Relaxed structures: Fm-3m ScSe(100) on Fm-3m ScS(100)

8 cells of ScSe(100) on 9 of ScS(100), with [010] along [011]; the film is strained by +1.2% and +1.2% in the plane and −0.1% along its normal. The learned potential PET-MAD placed the film on the substrate, for up to three pairs of terminations. DFT then relaxed up to 6 Å on each side of the interface, with the rest of the substrate held and the rest of the film rigid, and the same atoms of each slab alone.

The interface (45 S, 85 Sc and 40 Se atoms), relaxed in r2SCAN+rVV10:
170
Lattice="11.0414 0 0 0 11.0414 0 0 0 38.4" pbc="T T F"
S 1.84 1.835 6.985
S 5.52 1.835 6.985
S 9.201 1.835 6.985
S 1.84 5.516 6.985
S 5.52 5.516 6.985
S 9.201 5.516 6.985
S 1.84 9.196 6.985
S 5.52 9.196 6.985
S 9.201 9.196 6.985
Sc 0 3.675 7.29
Sc 3.68 3.675 7.29
Sc 7.361 3.675 7.29
Sc 0 7.355 7.29
Sc 3.68 7.355 7.29
Sc 7.361 7.355 7.29
Sc 0 11.036 7.29
Sc 3.68 11.036 7.29
Sc 7.361 11.036 7.29
Sc 1.841 1.836 9.67
Sc 5.521 1.836 9.67
Sc 9.202 1.836 9.67
Sc 1.841 5.517 9.67
Sc 5.521 5.517 9.67
Sc 9.202 5.517 9.67
Sc 1.841 9.197 9.67
Sc 5.521 9.197 9.67
Sc 9.202 9.197 9.67
S 3.679 3.676 9.752
S 7.36 3.676 9.752
S 11.04 3.676 9.752
S 3.679 7.356 9.752
S 7.36 7.356 9.752
S 11.04 7.356 9.752
S 3.679 11.037 9.752
S 7.36 11.037 9.752
S 11.04 11.037 9.752
Sc 0 0 12.296
Sc 3.68 0 12.296
Sc 7.361 0 12.296
S 1.84 1.84 12.296
S 5.521 1.84 12.296
S 9.201 1.84 12.296
Sc 0 3.68 12.296
Sc 3.68 3.68 12.296
Sc 7.361 3.68 12.296
S 1.84 5.521 12.296
S 5.521 5.521 12.296
S 9.201 5.521 12.296
Sc 0 7.361 12.296
Sc 3.68 7.361 12.296
Sc 7.361 7.361 12.296
S 1.84 9.201 12.296
S 5.521 9.201 12.296
S 9.201 9.201 12.296
S 0.003 0.003 14.867
S 7.359 0.004 14.87
Sc 1.846 1.847 14.897
Sc 5.515 1.845 14.899
S 3.681 3.681 14.896
S 7.369 3.681 14.858
S 11.035 3.681 14.86
Sc 1.845 5.515 14.898
Sc 5.515 5.516 14.9
S 0.004 7.36 14.868
S 3.682 7.369 14.859
S 7.359 7.358 14.872
Sc 9.201 9.201 14.877
S 3.682 11.035 14.859
Sc 9.204 1.82 14.967
Sc 9.204 5.543 14.966
Sc 1.821 9.203 14.968
Sc 5.544 9.203 14.964
Sc 0.009 0.008 17.389
Sc 7.353 0.013 17.399
Sc 7.38 3.682 17.351
Sc 11.023 3.682 17.358
Sc 0.011 7.356 17.393
Sc 3.68 7.381 17.353
Sc 7.352 7.351 17.404
S 9.2 9.202 17.402
Sc 3.68 11.024 17.355
S 1.845 1.846 17.459
S 5.516 1.846 17.463
Sc 3.682 3.682 17.534
S 1.845 5.517 17.461
S 5.516 5.518 17.464
S 9.205 1.796 17.683
S 9.205 5.569 17.678
S 1.796 9.204 17.685
S 5.568 9.204 17.673
Se 6.497 0.936 20.443
Sc 9.255 0.953 20.409
Se 3.73 3.701 20.352
Se 6.498 6.469 20.437
Sc 9.255 6.451 20.425
Sc 0.981 9.224 20.398
Sc 6.48 9.224 20.439
Se 0.969 0.939 20.458
Se 9.255 3.702 20.537
Se 0.968 6.465 20.452
Se 3.731 9.223 20.537
Se 9.253 9.223 20.562
Sc 3.732 0.934 20.702
Sc 0.964 3.702 20.702
Sc 6.499 3.702 20.704
Sc 3.732 6.469 20.703
Se 9.253 0.939 23.198
Sc 0.983 0.952 23.186
Sc 6.482 0.952 23.182
Sc 3.737 3.703 23.182
Sc 9.255 3.703 23.209
Sc 0.983 6.451 23.185
Sc 6.482 6.452 23.18
Se 9.253 6.465 23.2
Se 0.969 9.223 23.196
Sc 3.734 9.223 23.209
Se 6.496 9.223 23.203
Sc 9.251 9.222 23.213
Se 3.732 0.942 23.293
Se 0.974 3.702 23.293
Se 6.495 3.702 23.293
Se 3.732 6.463 23.293
Se 0.973 0.944 25.95
Sc 3.733 0.944 25.95
Se 6.493 0.944 25.95
Sc 9.254 0.944 25.95
Sc 0.973 3.704 25.95
Se 3.733 3.704 25.95
Sc 6.493 3.704 25.95
Se 9.254 3.704 25.95
Se 0.973 6.465 25.95
Sc 3.733 6.465 25.95
Se 6.493 6.465 25.95
Sc 9.254 6.465 25.95
Sc 0.973 9.225 25.95
Se 3.733 9.225 25.95
Sc 6.493 9.225 25.95
Se 9.254 9.225 25.95
Se 3.729 0.935 28.594
Se 9.249 0.935 28.594
Se 0.968 3.695 28.594
Se 6.489 3.695 28.594
Se 3.729 6.455 28.594
Se 9.249 6.455 28.594
Se 0.968 9.216 28.594
Se 6.489 9.216 28.594
Sc 0.97 0.935 28.722
Sc 6.491 0.935 28.722
Sc 3.73 3.695 28.722
Sc 9.251 3.695 28.722
Sc 0.97 6.455 28.722
Sc 6.491 6.455 28.722
Sc 3.73 9.216 28.722
Sc 9.251 9.216 28.722
Sc 3.728 0.94 31.155
Sc 9.249 0.94 31.155
Sc 0.968 3.7 31.155
Sc 6.489 3.7 31.155
Sc 3.728 6.46 31.155
Sc 9.249 6.46 31.155
Sc 0.968 9.221 31.155
Sc 6.489 9.221 31.155
Se 0.968 0.938 31.494
Se 6.488 0.938 31.494
Se 3.728 3.698 31.494
Se 9.249 3.698 31.494
Se 0.968 6.459 31.494
Se 6.488 6.459 31.494
Se 3.728 9.219 31.494
Se 9.249 9.219 31.494

The strained slab of Fm-3m ScSe(100) alone (40 Sc and 40 Se atoms), relaxed in r2SCAN+rVV10:
80
Lattice="11.0414 0 0 0 11.0414 0 0 0 25.6" pbc="T T F"
Se 0.98 0.946 7.164
Se 6.501 0.946 7.163
Se 3.74 3.707 7.164
Se 9.261 3.707 7.164
Se 0.98 6.467 7.164
Se 6.501 6.467 7.164
Se 3.741 9.227 7.164
Se 9.261 9.227 7.164
Sc 3.741 0.947 7.585
Sc 9.261 0.947 7.585
Sc 0.98 3.706 7.585
Sc 6.5 3.706 7.585
Sc 3.741 6.467 7.585
Sc 9.261 6.468 7.585
Sc 0.98 9.228 7.585
Sc 6.501 9.228 7.585
Sc 0.979 0.946 9.964
Sc 6.503 0.948 9.964
Sc 3.742 3.708 9.964
Sc 9.262 3.706 9.965
Sc 0.982 6.468 9.965
Sc 6.5 6.467 9.965
Sc 3.74 9.226 9.964
Sc 9.263 9.229 9.964
Se 3.741 0.947 10.164
Se 9.262 0.947 10.165
Se 0.981 3.708 10.164
Se 6.502 3.708 10.165
Se 3.741 6.468 10.165
Se 9.262 6.468 10.164
Se 0.981 9.228 10.165
Se 6.502 9.228 10.164
Se 0.983 0.952 12.806
Sc 3.743 0.952 12.806
Se 6.504 0.952 12.806
Sc 9.264 0.952 12.806
Sc 0.983 3.713 12.806
Se 3.743 3.713 12.806
Sc 6.504 3.713 12.806
Se 9.264 3.713 12.806
Se 0.983 6.473 12.806
Sc 3.743 6.473 12.806
Se 6.504 6.473 12.806
Sc 9.264 6.473 12.806
Sc 0.983 9.233 12.806
Se 3.743 9.233 12.806
Sc 6.504 9.233 12.806
Se 9.264 9.233 12.806
Se 3.739 0.943 15.45
Se 9.26 0.943 15.45
Se 0.979 3.704 15.45
Se 6.5 3.704 15.45
Se 3.739 6.464 15.45
Se 9.26 6.464 15.45
Se 0.979 9.224 15.45
Se 6.5 9.224 15.45
Sc 0.98 0.943 15.578
Sc 6.501 0.943 15.578
Sc 3.741 3.703 15.578
Sc 9.261 3.703 15.578
Sc 0.98 6.463 15.578
Sc 6.501 6.463 15.578
Sc 3.741 9.224 15.578
Sc 9.261 9.224 15.578
Sc 3.739 0.948 18.012
Sc 9.26 0.948 18.012
Sc 0.978 3.708 18.012
Sc 6.499 3.708 18.012
Sc 3.739 6.469 18.012
Sc 9.26 6.469 18.012
Sc 0.978 9.229 18.012
Sc 6.499 9.229 18.012
Se 0.978 0.946 18.351
Se 6.499 0.946 18.351
Se 3.738 3.707 18.351
Se 9.259 3.707 18.351
Se 0.978 6.467 18.351
Se 6.499 6.467 18.351
Se 3.738 9.227 18.351
Se 9.259 9.227 18.351
